Relaxed structures: MoSeS on PtTeS

In the stack, the two sheets are strained by up to about 3% to share a cell.

The stack (Mo4Pt3S7Se4Te3), relaxed in r2SCAN+rVV10:
21
Lattice="6.4926 0 0 -3.2463 5.6228 0 0 0 23.1497" pbc="T T F"
Te 1.08 1.874 6.996
Te -2.163 3.751 6.994
Te 1.083 5.621 6.995
Pt 0 0 8.447
Pt 3.246 1.874 8.439
Pt 0 3.748 8.446
S 2.167 0.008 9.651
S 5.405 1.874 9.658
S 2.166 3.741 9.655
S 0.314 2.045 12.935
S 3.554 2.044 12.931
S -1.315 4.849 12.944
S 1.931 4.86 12.938
Mo 0.31 0.171 14.458
Mo 3.555 0.171 14.457
Mo -1.313 2.979 14.458
Mo 1.934 2.983 14.457
Se 0.311 2.045 16.148
Se 3.557 2.045 16.148
Se -1.313 4.856 16.149
Se 1.934 4.857 16.148
